Relaxed point defects in MoSSe (Cm)

Each is one defect in a periodic cell, named by the atoms that it adds and removes. Nearby atoms may have rearranged, and its site needn't be the most stable one. Unless it was free, the lattice is the bulk crystal's, which may come from another functional.

Mo in place of one S atom (Mo19S17Se18, charge +2), loosely relaxed in r2SCAN+rVV10:
54
Lattice="0 9.7234 0 7.1696 4.8617 -5.5112 -5.0096 4.8617 -11.148" pbc="T T T"
Mo 2.154 9.713 -16.631
Mo 1.763 14.582 -13.879
Mo 1.781 8.107 -13.844
Mo 1.782 11.341 -13.838
Se -0.037 9.725 -13.156
Se -0.131 13 -13.176
Se -0.124 16.178 -13.191
S 3.161 16.201 -12.768
S 3.16 9.726 -12.73
S 3.157 12.981 -12.75
Mo -0.51 14.606 -11.174
Mo 1.468 6.493 -11.095
Mo -4.991 8.095 -11.122
Mo 1.43 9.722 -11.096
Mo -4.993 11.335 -11.125
Mo 1.452 12.95 -11.085
S -0.179 8.08 -10.358
S -0.191 11.357 -10.354
Se -3.435 6.452 -9.966
Se -3.44 9.72 -9.974
Se -3.433 12.974 -9.972
Se 3.01 14.584 -9.97
Se 3.019 8.131 -9.913
Se 3.013 11.326 -9.909
Mo 0.99 14.586 -8.462
Mo 1.042 8.093 -8.314
Mo 1.037 11.348 -8.317
Se -0.784 6.471 -7.656
Se -0.786 12.981 -7.661
Se 5.737 8.093 -7.562
Se -0.761 9.721 -7.586
Se 5.735 11.352 -7.563
Se 5.75 14.585 -7.57
S 2.391 6.43 -7.262
S 2.385 13.021 -7.266
S 2.421 9.726 -7.203
Mo 0.695 3.253 -5.565
Mo 0.695 6.463 -5.564
Mo 0.711 9.72 -5.535
S -0.914 4.86 -4.806
S 5.561 6.482 -4.761
S -0.891 8.096 -4.794
S 5.559 9.716 -4.8
S -0.893 11.347 -4.797
S 5.56 12.954 -4.765
Se 2.281 4.862 -4.437
Se 2.292 8.084 -4.436
Se 2.293 11.366 -4.439
Mo 0.39 1.624 -2.758
Mo 0.367 4.859 -2.767
Mo 0.39 8.095 -2.754
S 1.749 3.253 -1.641
S 1.748 6.472 -1.641
S 1.773 9.726 -1.595

Mo in place of one S atom (Mo19S17Se18, charge -2), loosely relaxed in r2SCAN+rVV10:
54
Lattice="0 9.7234 0 7.1696 4.8617 -5.5112 -5.0096 4.8617 -11.148" pbc="T T T"
Mo 1.742 17.662 -14.126
Mo 1.828 14.549 -13.894
Mo 1.828 11.266 -13.847
Se 0.027 12.924 -13.174
Se -0.007 16.137 -13.159
Se 0.071 9.639 -13.138
S 3.245 16.21 -12.79
S 3.198 12.899 -12.747
Mo 3.005 9.023 -12.357
Mo -4.991 8.052 -11.141
Mo 1.457 12.993 -11.073
Mo 1.538 16.212 -11.096
Mo 1.356 9.869 -10.91
S -0.154 8.089 -10.377
S -0.132 14.65 -10.392
S -0.292 11.52 -10.33
Se -3.432 12.928 -10.104
Se -3.423 6.388 -9.958
Se -3.426 9.699 -10.048
Se 3.166 8.113 -9.933
Se 3.016 11.415 -9.902
Se 3.06 14.601 -9.941
Mo 1.093 4.92 -8.329
Mo 1.06 8.164 -8.334
Mo 1.03 11.443 -8.303
Se -0.732 6.534 -7.624
Se 5.723 8.101 -7.563
Se -0.753 9.768 -7.632
Se 5.709 11.33 -7.643
Se -0.777 13.082 -7.588
Se 5.71 14.599 -7.613
S 2.458 6.551 -7.218
S 2.421 9.801 -7.213
S 2.446 13.027 -7.198
Mo 0.729 6.513 -5.556
Mo 0.706 9.759 -5.564
Mo 0.72 3.295 -5.549
S 5.453 12.938 -4.96
S -0.894 4.897 -4.839
S -0.899 8.127 -4.85
S 5.579 9.675 -4.783
S -0.901 11.387 -4.84
S 5.576 6.448 -4.74
Se 2.31 4.892 -4.409
Se 2.297 8.146 -4.428
Se 2.292 11.374 -4.421
Mo 0.351 1.632 -2.797
Mo 0.362 4.858 -2.801
Mo 0.35 8.105 -2.813
S 1.739 3.23 -1.661
S 1.739 6.479 -1.7
S 1.719 9.728 -1.686
Mo -0.014 6.455 -0.08
Mo -0.01 9.686 -0.037

Mo in place of one S atom (Mo19S17Se18, charge +1, atomic moments summing to 0.9 μB), relaxed in r2SCAN+rVV10:
54
Lattice="0 9.7234 0 7.1696 4.8617 -5.5112 -5.0096 4.8617 -11.148" pbc="T T T"
Mo 2.145 9.712 -16.626
Mo 1.8 14.582 -13.88
Mo 1.78 8.101 -13.84
Mo 1.782 11.347 -13.838
Se -0.036 9.725 -13.156
Se -0.099 16.143 -13.155
Se -0.104 13.034 -13.14
S 3.176 12.971 -12.753
S 3.179 16.206 -12.765
S 3.155 9.725 -12.731
Mo -4.988 8.094 -11.129
Mo 1.425 9.722 -11.097
Mo -4.996 11.332 -11.13
Mo 1.466 12.988 -11.1
Mo -0.632 14.605 -11.077
Mo 1.476 16.181 -11.109
S -0.174 8.06 -10.366
S -0.183 11.376 -10.364
Se -3.44 6.453 -9.969
Se -3.42 9.721 -9.995
Se -3.44 12.969 -9.974
Se 3.021 14.589 -9.971
Se 3.008 8.124 -9.926
Se 3.004 11.333 -9.923
Mo 1.004 14.589 -8.458
Mo 1.041 8.093 -8.317
Mo 1.037 11.35 -8.321
Se -0.78 6.468 -7.662
Se -0.78 12.987 -7.671
Se 5.734 8.093 -7.564
Se -0.761 9.723 -7.595
Se 5.731 11.349 -7.565
Se 5.742 14.585 -7.568
S 2.396 6.439 -7.26
S 2.39 13.014 -7.265
S 2.421 9.726 -7.21
Mo 0.696 3.254 -5.569
Mo 0.697 6.464 -5.566
Mo 0.71 9.72 -5.541
S -0.913 4.86 -4.812
S 5.559 6.489 -4.755
S -0.892 8.096 -4.801
S 5.57 9.713 -4.787
S -0.894 11.348 -4.804
S 5.556 12.947 -4.756
Se 2.281 4.862 -4.44
Se 2.289 8.087 -4.434
Se 2.29 11.364 -4.439
Mo 0.384 1.622 -2.761
Mo 0.364 4.859 -2.772
Mo 0.383 8.096 -2.757
S 1.748 3.25 -1.65
S 1.745 6.474 -1.647
S 1.759 9.725 -1.592

Mo in place of one S atom (Mo19S17Se18, charge -1, atomic moments summing to 2.7 μB), relaxed in r2SCAN+rVV10:
54
Lattice="0 9.7234 0 7.1696 4.8617 -5.5112 -5.0096 4.8617 -11.148" pbc="T T T"
Mo 1.744 8.089 -13.88
Mo 1.761 11.323 -13.871
Mo 1.779 14.573 -13.884
Se -0.028 9.718 -13.185
Se -0.039 12.965 -13.166
Se -0.049 16.178 -13.17
Mo 3.719 9.658 -12.761
S 3.149 12.933 -12.75
S 3.143 16.228 -12.756
Mo -4.999 8.09 -11.135
Mo 1.405 9.726 -11.135
Mo -5.002 11.338 -11.136
Mo 1.422 12.965 -11.098
Mo -5.004 14.578 -11.143
Mo 1.42 16.19 -11.105
S -0.198 8.094 -10.402
S -0.206 11.351 -10.392
S -0.195 14.583 -10.373
Se 3.001 8.133 -10.048
Se -3.432 9.718 -9.991
Se 3 11.32 -10.027
Se 2.997 14.587 -9.964
Se -3.442 6.438 -9.933
Se -3.447 12.999 -9.929
Mo 1.045 8.11 -8.351
Mo 1.061 4.867 -8.332
Mo 1.028 11.344 -8.343
Se -0.758 6.473 -7.602
Se 5.73 8.101 -7.569
Se -0.759 9.722 -7.619
Se 5.731 11.344 -7.572
Se -0.774 13.01 -7.584
Se 5.726 14.585 -7.582
S 2.437 6.502 -7.236
S 2.426 9.735 -7.246
S 2.427 12.958 -7.234
Mo 0.719 9.722 -5.559
Mo 0.726 3.243 -5.545
Mo 0.731 6.484 -5.549
S -0.879 4.868 -4.814
S 5.554 6.473 -4.79
S -0.886 8.102 -4.817
S 5.563 9.714 -4.784
S -0.886 11.346 -4.816
S 5.545 12.957 -4.802
Se 2.305 4.866 -4.415
Se 2.304 8.112 -4.422
Se 2.301 11.343 -4.423
Mo 0.371 4.859 -2.769
Mo 0.369 8.101 -2.776
Mo 0.368 11.341 -2.776
S 1.738 9.724 -1.651
S 1.744 3.234 -1.643
S 1.743 6.489 -1.642

Mo in place of one Se atom (Mo19S18Se17, charge +2), loosely relaxed in r2SCAN+rVV10:
54
Lattice="0 9.7234 0 7.1696 4.8617 -5.5112 -5.0096 4.8617 -11.148" pbc="T T T"
Mo 1.763 8.12 -13.899
Mo 1.762 11.324 -13.899
Mo 1.779 14.584 -13.863
Se -0.043 9.723 -13.158
Se -0.02 12.958 -13.144
Se -0.022 16.215 -13.147
S 3.149 9.725 -12.782
S 3.159 12.943 -12.781
S 3.161 16.232 -12.784
Mo 1.468 6.488 -11.088
Mo 1.441 9.719 -11.094
Mo 1.468 12.951 -11.083
S -0.163 8.09 -10.361
S -0.165 11.351 -10.362
S -0.14 14.583 -10.366
Se -3.486 6.437 -10.047
Se -3.468 9.726 -9.991
Se -3.489 13.011 -10.049
Se 3.016 8.117 -9.947
Se 3.018 11.331 -9.947
Se 3.039 14.588 -9.89
Mo 5.641 14.599 -8.499
Mo 1.052 4.853 -8.293
Mo 1.076 8.095 -8.3
Mo 1.072 11.343 -8.304
Se -0.752 6.484 -7.601
Se 5.695 8.021 -7.558
Se -0.739 9.72 -7.624
Se 5.685 11.427 -7.556
Se -0.755 12.959 -7.599
S 2.428 6.458 -7.159
S 2.448 9.724 -7.196
S 2.428 12.976 -7.163
Mo 0.684 3.243 -5.503
Mo 0.684 6.478 -5.502
Mo 7.139 8.084 -5.495
Mo 0.716 9.723 -5.542
Mo 7.132 11.353 -5.496
S -0.938 4.863 -4.798
S 5.518 6.448 -4.835
S -0.979 8.171 -4.793
S 5.537 9.718 -4.755
S -0.975 11.28 -4.798
S 5.513 12.997 -4.835
Se 2.261 4.87 -4.376
Se 2.318 8.11 -4.418
Se 2.321 11.353 -4.429
Mo 0.325 4.865 -2.768
Mo 0.433 8.097 -2.76
Mo 0.446 11.353 -2.766
S 1.791 9.725 -1.658
S 1.738 3.293 -1.604
S 1.733 6.445 -1.6
Mo -0.047 9.719 -0.139

Mo in place of one Se atom (Mo19S18Se17, charge -2, atomic moments summing to 1.8 μB), loosely relaxed in r2SCAN+rVV10:
54
Lattice="0 9.7234 0 7.1696 4.8617 -5.5112 -5.0096 4.8617 -11.148" pbc="T T T"
Mo 1.829 11.339 -13.861
Mo 1.799 14.588 -13.883
Mo 1.823 17.804 -13.853
Se 0.021 9.718 -13.155
Se -0.012 12.957 -13.187
Se -0.024 16.202 -13.184
S 3.195 9.713 -12.733
S 3.18 13.022 -12.691
S 3.169 16.134 -12.669
Mo -4.995 4.861 -11.125
Mo -4.99 8.091 -11.132
Mo 1.458 9.714 -11.082
Mo -4.992 11.36 -11.127
Mo 1.421 12.983 -11.101
Mo 1.405 16.176 -11.091
S -0.167 11.332 -10.362
S -0.189 14.573 -10.386
S -0.177 8.118 -10.348
Mo 3.473 14.557 -10.142
Se -3.412 6.485 -9.988
Se -3.426 9.73 -9.995
Se -3.412 12.973 -9.98
Se 3.006 8.046 -9.933
Se 3.022 11.416 -9.946
Mo 1.1 14.591 -8.391
Mo 1.086 8.107 -8.306
Mo 1.088 11.338 -8.321
Se -0.726 6.473 -7.634
Se 5.735 8.103 -7.577
Se -0.724 9.732 -7.618
Se 5.735 11.342 -7.57
Se -0.721 12.976 -7.647
Se 5.714 14.587 -7.597
S 2.462 12.999 -7.258
S 2.466 6.458 -7.249
S 2.47 9.729 -7.204
Mo 0.705 3.244 -5.562
Mo 0.699 6.485 -5.56
Mo 0.732 9.732 -5.556
S -0.905 4.862 -4.835
S 5.581 6.478 -4.755
S -0.916 8.149 -4.805
S 5.572 9.729 -4.791
S -0.933 11.312 -4.827
S 5.576 12.97 -4.754
Se 2.294 4.873 -4.451
Se 2.292 8.1 -4.423
Se 2.305 11.357 -4.433
Mo 0.364 4.85 -2.804
Mo 0.368 8.105 -2.772
Mo 0.369 11.339 -2.8
S 1.739 3.244 -1.665
S 1.741 6.477 -1.662
S 1.736 9.732 -1.652

Mo in place of one Se atom (Mo19S18Se17, charge -4), loosely relaxed in r2SCAN+rVV10:
54
Lattice="0 9.7234 0 7.1696 4.8617 -5.5112 -5.0096 4.8617 -11.148" pbc="T T T"
Mo 1.796 11.347 -13.882
Mo 1.785 14.578 -13.944
Mo 1.81 17.815 -13.902
Se -0.064 12.962 -13.255
Se -0.014 16.205 -13.199
Se 0.016 9.702 -13.105
S 3.182 13.003 -12.79
S 3.203 16.155 -12.808
S 3.177 9.725 -12.723
Mo 1.411 12.958 -11.23
Mo 1.481 16.141 -11.185
Mo 1.465 9.675 -11.031
S -0.11 8.037 -10.357
S -0.112 11.316 -10.351
S -0.08 14.574 -10.365
Se -3.448 9.717 -10.059
Se -3.453 6.482 -10.014
Se 3.098 7.986 -9.95
Se -3.432 12.979 -10.025
Mo 3.318 14.43 -9.98
Se 3.144 11.744 -9.904
Mo 1.549 14.574 -8.597
Mo 1.154 8.054 -8.321
Mo 1.168 11.37 -8.317
Se -0.658 9.709 -7.665
Se -0.688 6.446 -7.575
Se 5.671 8.099 -7.582
Se 5.687 11.369 -7.576
Se -0.668 13.002 -7.604
Se 5.646 14.586 -7.613
S 2.503 9.715 -7.21
S 2.479 6.466 -7.097
S 2.476 12.977 -7.064
Mo 7.134 4.857 -5.515
Mo 7.137 8.088 -5.522
Mo 0.734 9.73 -5.548
Mo 7.148 11.36 -5.516
Mo 0.649 3.214 -5.446
Mo 0.658 6.533 -5.44
S -0.939 4.875 -4.801
S 5.533 6.47 -4.762
S -0.947 8.2 -4.811
S 5.529 9.73 -4.816
S -0.961 11.284 -4.836
S 5.53 12.968 -4.762
Se 2.245 4.875 -4.385
Se 2.29 8.135 -4.381
Se 2.275 11.349 -4.378
Mo 0.313 4.869 -2.769
Mo 0.331 8.136 -2.785
Mo 0.311 11.324 -2.785
S 1.686 3.233 -1.667
S 1.699 6.499 -1.664
S 1.698 9.738 -1.649

Mo in place of one Se atom (Mo19S18Se17, charge +1, atomic moments summing to 0.9 μB), loosely relaxed in r2SCAN+rVV10:
54
Lattice="0 9.7234 0 7.1696 4.8617 -5.5112 -5.0096 4.8617 -11.148" pbc="T T T"
Mo 1.768 8.122 -13.902
Mo 1.768 11.325 -13.9
Mo 1.782 14.585 -13.87
Se -0.039 9.724 -13.164
Se -0.017 12.959 -13.151
Se -0.018 16.215 -13.155
S 3.154 9.726 -12.783
S 3.16 12.948 -12.781
S 3.162 16.23 -12.785
Mo 1.467 6.487 -11.09
Mo 1.442 9.719 -11.098
Mo 1.466 12.953 -11.086
S -0.162 8.09 -10.365
S -0.165 11.35 -10.366
S -0.146 14.583 -10.369
Se -3.483 13.006 -10.051
Se -3.478 6.446 -10.046
Se 3.021 8.113 -9.955
Se -3.464 9.727 -10.001
Se 3.019 11.334 -9.953
Se 3.027 14.587 -9.876
Mo 5.507 14.6 -8.399
Mo 1.039 4.854 -8.291
Mo 1.083 8.092 -8.309
Mo 1.076 11.342 -8.312
Se -0.757 6.492 -7.599
Se 5.7 8.002 -7.56
Se -0.72 9.717 -7.613
Se 5.694 11.443 -7.56
Se -0.759 12.949 -7.596
S 2.421 6.453 -7.159
S 2.469 9.724 -7.214
S 2.42 12.977 -7.162
Mo 0.677 3.234 -5.504
Mo 0.677 6.486 -5.506
Mo 7.14 8.086 -5.495
Mo 0.753 9.721 -5.543
Mo 7.134 11.354 -5.496
S -0.943 4.863 -4.799
S 5.523 6.447 -4.837
S -0.954 8.212 -4.754
S 5.536 9.719 -4.761
S -0.953 11.236 -4.761
S 5.521 13.004 -4.84
Se 2.245 4.867 -4.38
Se 2.329 8.092 -4.42
Se 2.33 11.362 -4.429
Mo 0.314 4.864 -2.77
Mo 0.433 8.138 -2.771
Mo 0.442 11.314 -2.779
S 1.799 9.729 -1.661
S 1.725 3.283 -1.621
S 1.721 6.454 -1.617
Mo -0.032 9.724 -0.136

Mo in place of one Se atom (Mo19S18Se17, charge -1, atomic moments summing to 2.6 μB), loosely relaxed in r2SCAN+rVV10:
54
Lattice="0 9.7234 0 7.1696 4.8617 -5.5112 -5.0096 4.8617 -11.148" pbc="T T T"
Mo 1.827 11.346 -13.862
Mo 1.808 14.581 -13.881
Mo 1.832 17.816 -13.86
Se 0.028 9.719 -13.154
Se -0.015 12.961 -13.197
Se -0.004 16.205 -13.18
S 3.209 9.723 -12.741
S 3.175 13.019 -12.688
S 3.185 16.149 -12.695
Mo -4.988 8.1 -11.145
Mo 1.475 9.714 -11.089
Mo -4.988 11.343 -11.145
Mo 1.403 12.979 -11.1
Mo -4.998 14.583 -11.144
Mo 1.426 16.16 -11.09
S -0.155 8.109 -10.366
S -0.168 11.315 -10.369
S -0.201 14.583 -10.392
Se -3.416 6.485 -10.001
Se -3.42 9.725 -10.005
Se -3.414 12.967 -10.003
Mo 3.395 14.529 -10
Se 3.034 8.025 -9.938
Se 3.029 11.433 -9.943
Mo 1.053 14.59 -8.372
Mo 1.091 8.097 -8.32
Mo 1.086 11.342 -8.326
Se -0.746 6.494 -7.631
Se 5.729 8.105 -7.572
Se -0.718 9.722 -7.624
Se 5.728 11.35 -7.571
Se -0.74 12.956 -7.64
Se 5.72 14.592 -7.601
S 2.452 13.005 -7.265
S 2.454 6.45 -7.248
S 2.465 9.727 -7.211
Mo 0.71 3.248 -5.565
Mo 0.697 6.484 -5.559
Mo 0.736 9.729 -5.555
S -0.901 4.861 -4.824
S 5.584 6.484 -4.758
S -0.907 8.144 -4.814
S 5.574 9.724 -4.785
S -0.898 11.33 -4.825
S 5.584 12.961 -4.755
Se 2.284 4.873 -4.435
Se 2.292 8.098 -4.429
Se 2.298 11.366 -4.43
Mo 0.369 1.625 -2.781
Mo 0.36 4.864 -2.781
Mo 0.366 8.107 -2.778
S 1.745 3.25 -1.665
S 1.745 6.485 -1.666
S 1.739 9.73 -1.659

Mo in place of one Se atom (Mo19S18Se17, charge -3, atomic moments summing to 1 μB), loosely relaxed in r2SCAN+rVV10:
54
Lattice="0 9.7234 0 7.1696 4.8617 -5.5112 -5.0096 4.8617 -11.148" pbc="T T T"
Mo 2.168 9.748 -16.613
Mo 1.824 11.356 -13.871
Mo 1.812 14.584 -13.878
Mo 1.831 17.815 -13.86
Se 0.021 9.723 -13.154
Se -0.023 12.966 -13.194
Se -0.002 16.205 -13.172
S 3.197 9.727 -12.731
S 3.177 13.019 -12.684
S 3.201 16.151 -12.679
Mo -4.995 8.1 -11.115
Mo 1.461 9.722 -11.072
Mo -4.995 11.344 -11.12
Mo 1.397 12.971 -11.101
Mo 1.438 16.164 -11.082
S -0.155 8.107 -10.368
S -0.183 11.321 -10.366
S -0.192 14.583 -10.392
Mo 3.447 14.504 -10.051
Se -3.404 6.498 -9.987
Se -3.416 9.731 -9.996
Se -3.412 12.973 -9.994
Se 3.047 8.038 -9.934
Se 3.03 11.43 -9.94
Mo 1.07 14.586 -8.379
Mo 1.095 8.1 -8.327
Mo 1.082 11.345 -8.331
Se -0.738 6.491 -7.636
Se 5.735 8.099 -7.572
Se -0.724 9.725 -7.626
Se 5.736 11.349 -7.57
Se -0.739 12.965 -7.639
Se 5.71 14.583 -7.604
S 2.455 12.999 -7.259
S 2.456 6.454 -7.248
S 2.462 9.731 -7.208
Mo 0.709 3.244 -5.558
Mo 0.696 6.49 -5.555
Mo 0.726 9.728 -5.552
S -0.912 4.861 -4.838
S 5.562 6.493 -4.752
S -0.932 8.144 -4.828
S 5.567 9.729 -4.774
S -0.924 11.319 -4.83
S 5.582 12.971 -4.75
Se 2.303 4.868 -4.44
Se 2.313 8.097 -4.441
Se 2.314 11.356 -4.433
Mo 0.366 4.854 -2.811
Mo 0.372 8.088 -2.826
Mo 0.371 11.339 -2.815
S 1.732 3.239 -1.664
S 1.735 6.481 -1.663
S 1.722 9.719 -1.66

One Mo vacancy (Mo39S40Se40, charge -5, atomic moments summing to 0.8 μB), relaxed in r2SCAN+rVV10:
119
Lattice="-12.8993 0 -0.0838 -5.0096 8.1028 -11.148 -5.0096 -8.1028 -11.148" pbc="T T T"
S -18.087 0.008 -21.577
Se -14.883 0.006 -21.163
Mo -10.377 -1.675 -19.464
Mo -16.834 0.008 -19.534
Mo -10.358 1.694 -19.458
Se -18.652 -1.615 -18.829
Se -12.156 0.015 -18.829
Se -18.649 1.632 -18.824
S -15.456 -1.618 -18.419
S -9.011 0.002 -18.413
S -15.454 1.631 -18.417
Mo -17.18 -1.617 -16.757
Mo -17.177 1.635 -16.754
Mo -10.73 -3.269 -16.698
Mo -10.724 0.009 -16.732
Mo -10.729 3.284 -16.698
S -18.79 -3.246 -16.019
S -12.336 -1.618 -16.006
S -18.791 0.009 -16.021
S -12.337 1.635 -16.006
S -18.789 3.264 -16.021
Se -9.151 -4.872 -15.553
Se -15.612 -3.249 -15.615
Se -9.156 -1.618 -15.587
Se -15.611 0.006 -15.611
Se -9.156 1.632 -15.586
Se -15.611 3.266 -15.612
Se -9.151 4.887 -15.55
Mo -17.542 -3.25 -13.968
Mo -11.097 -1.618 -13.953
Mo -17.543 0.008 -13.97
Mo -11.097 1.633 -13.954
Mo -17.546 3.269 -13.968
Mo -11.099 -4.869 -13.931
Mo -11.099 4.884 -13.929
Se -12.906 0.007 -13.254
Se -12.924 -6.484 -13.223
Se -12.909 -3.24 -13.24
Se -6.447 -1.625 -13.175
Se -6.449 1.64 -13.176
Se -12.911 3.254 -13.241
Se -6.44 4.921 -13.157
Se -12.923 6.497 -13.222
Se -6.434 -4.904 -13.149
S -9.719 -6.484 -12.81
S -16.194 -4.905 -12.839
S -9.719 -3.24 -12.83
S -16.171 -1.622 -12.847
S -9.721 0.007 -12.841
S -16.172 1.64 -12.848
S -9.721 3.253 -12.828
S -16.202 4.92 -12.832
S -9.718 6.497 -12.808
Mo -11.455 -6.478 -11.16
Mo -11.447 -3.24 -11.175
Mo -11.45 0.009 -11.186
Mo -11.451 3.256 -11.174
Mo -11.456 6.493 -11.159
Mo -4.994 -4.813 -11.058
Mo -4.996 -1.593 -11.092
Mo -4.998 1.611 -11.091
Mo -5.015 4.829 -11.06
S -13.067 -1.615 -10.465
S -13.07 1.63 -10.464
S -6.487 -6.482 -10.379
S -13.074 -4.857 -10.447
S -6.613 -3.204 -10.362
S -6.619 0.008 -10.363
S -6.622 3.212 -10.36
S -13.078 4.873 -10.447
S -6.578 6.445 -10.361
Se -16.284 -6.414 -9.996
Se -9.867 -4.864 -10.03
Se -16.315 -3.215 -10.028
Se -9.872 -1.616 -10.046
Se -16.32 0.009 -10.033
Se -9.874 1.629 -10.045
Se -16.322 3.237 -10.029
Se -9.869 4.875 -10.029
Se -16.354 6.48 -10.032
Mo -11.823 -4.859 -8.408
Mo -11.818 -1.616 -8.425
Mo -11.819 1.63 -8.424
Mo -11.824 4.873 -8.41
Mo -5.36 -3.201 -8.311
Mo -5.365 0.008 -8.313
Mo -5.366 3.215 -8.311
Se -13.634 -3.236 -7.708
Se -13.63 0.006 -7.723
Se -13.634 3.251 -7.706
Se -7.176 -4.824 -7.618
Se -7.181 -1.6 -7.609
Se -7.183 1.612 -7.607
Se -7.183 4.835 -7.613
S -10.44 -3.236 -7.299
S -10.44 0.006 -7.31
S -10.442 3.248 -7.298
S -3.972 -4.814 -7.191
S -3.982 -1.597 -7.188
S -3.984 1.612 -7.188
S -3.981 4.834 -7.2
Mo -12.167 -3.227 -5.652
Mo -12.172 0.007 -5.666
Mo -12.168 3.246 -5.651
Mo -5.723 -1.598 -5.541
Mo -5.725 1.614 -5.541
S -13.795 -1.612 -4.937
S -13.793 1.629 -4.938
S -7.342 -3.217 -4.824
S -7.348 0.007 -4.819
S -7.343 3.231 -4.824
Se -10.587 -1.608 -4.522
Se -10.587 1.621 -4.523
Se -4.137 0.007 -4.395
Mo -12.533 -1.592 -2.917
Mo -12.531 1.606 -2.918
Mo -6.092 0.007 -2.78
Se -1.447 0.009 -2.121
S -11.249 0.009 -1.745

One S vacancy (Mo40S39Se40, charge -3, atomic moments summing to 0.9 μB), relaxed in r2SCAN+rVV10:
119
Lattice="-12.8993 0 -0.0838 -5.0096 8.1028 -11.148 -5.0096 -8.1028 -11.148" pbc="T T T"
Se -14.83 -0.002 -21.178
Mo -16.734 0.007 -19.555
Mo -10.389 -1.624 -19.514
Mo -10.388 1.622 -19.511
Se -18.599 -1.575 -18.928
Se -18.601 1.586 -18.926
Se -12.201 -0.004 -18.802
S -15.414 -1.628 -18.427
S -9.014 -0.005 -18.392
S -15.414 1.631 -18.424
Mo -17.175 -1.621 -16.802
Mo -17.177 1.622 -16.799
Mo -10.747 -3.254 -16.735
Mo -10.743 -0.006 -16.735
Mo -10.742 3.238 -16.74
S -18.801 -3.237 -16.075
S -18.794 -0.001 -16.079
S -18.803 3.238 -16.076
S -12.36 -1.63 -16.001
S -12.358 1.619 -16.002
Se -9.17 -4.874 -15.592
Se -15.614 -3.24 -15.639
Se -9.173 -1.631 -15.592
Se -15.617 -0.002 -15.646
Se -9.171 1.616 -15.593
Se -15.615 3.239 -15.638
Se -9.167 4.859 -15.596
Mo -17.56 -3.236 -14.013
Mo -11.11 -1.627 -13.954
Mo -17.559 0.002 -14.015
Mo -11.108 1.622 -13.956
Mo -17.56 3.241 -14.016
Mo -11.098 4.875 -13.951
Mo -11.099 -4.881 -13.949
Se -12.901 -6.536 -13.162
Se -6.472 -4.861 -13.219
Se -12.913 -3.266 -13.237
Se -6.474 -1.62 -13.226
Se -12.921 -0.004 -13.244
Se -6.473 1.621 -13.224
Se -12.91 3.256 -13.238
Se -6.474 4.858 -13.218
Se -12.903 6.525 -13.177
S -16.183 -4.861 -12.892
S -16.18 -1.619 -12.896
S -16.183 1.621 -12.895
S -16.186 4.86 -12.89
S -9.687 6.477 -12.851
S -9.687 -6.487 -12.845
S -9.731 -3.254 -12.839
S -9.733 -0.004 -12.838
S -9.728 3.243 -12.839
Mo -11.362 -6.495 -11.162
Mo -17.908 -4.864 -11.235
Mo -11.445 -3.254 -11.174
Mo -17.909 -1.627 -11.242
Mo -11.46 -0.002 -11.18
Mo -17.911 1.618 -11.239
Mo -11.442 3.248 -11.179
Mo -11.36 6.497 -11.18
Mo -5.017 8.096 -11.153
Mo -5.012 4.855 -11.147
S -13.026 4.931 -10.454
S -6.625 -6.484 -10.416
S -13.034 -4.931 -10.446
S -6.624 -3.244 -10.42
S -13.068 -1.635 -10.447
S -6.625 -0.005 -10.422
S -13.068 1.634 -10.449
S -6.628 3.234 -10.42
S -6.627 6.475 -10.414
Se -16.336 -6.492 -10.087
Se -16.336 -3.247 -10.09
Se -16.338 -0.005 -10.092
Se -16.336 3.236 -10.088
Se -16.336 6.482 -10.087
Se -9.839 -4.848 -10.028
Se -9.882 -1.62 -10.039
Se -9.881 1.617 -10.038
Se -9.843 4.85 -10.03
Mo -11.795 -4.861 -8.402
Mo -5.378 -3.243 -8.37
Mo -11.817 -1.618 -8.401
Mo -5.378 0 -8.371
Mo -11.819 1.626 -8.401
Mo -5.38 3.239 -8.371
Mo -11.797 4.869 -8.404
Se -7.192 -4.861 -7.657
Se -13.62 -3.253 -7.708
Se -7.192 -1.623 -7.66
Se -13.632 0.002 -7.699
Se -7.192 1.616 -7.659
Se -13.623 3.256 -7.711
Se -7.193 4.855 -7.654
S -10.433 -3.23 -7.279
S -4.001 -1.623 -7.253
S -10.443 0.003 -7.281
S -4.001 1.619 -7.251
S -10.434 3.237 -7.282
S -4.001 -4.864 -7.246
S -4.005 4.857 -7.244
Mo -12.175 -3.238 -5.637
Mo -5.729 -1.62 -5.596
Mo -12.177 0.001 -5.629
Mo -5.73 1.608 -5.592
Mo -12.175 3.238 -5.639
S -13.796 -1.62 -4.909
S -13.794 1.621 -4.909
S -7.346 -3.234 -4.848
S -7.341 -0.007 -4.844
S -7.349 3.219 -4.843
Se -10.606 -1.619 -4.479
Se -4.148 -0.008 -4.457
Se -10.606 1.62 -4.481
Mo -12.553 -1.615 -2.856
Mo -12.551 1.62 -2.857
Mo -6.073 -0.008 -2.805
Se -1.469 0 -2.07
S -11.173 0 -1.737
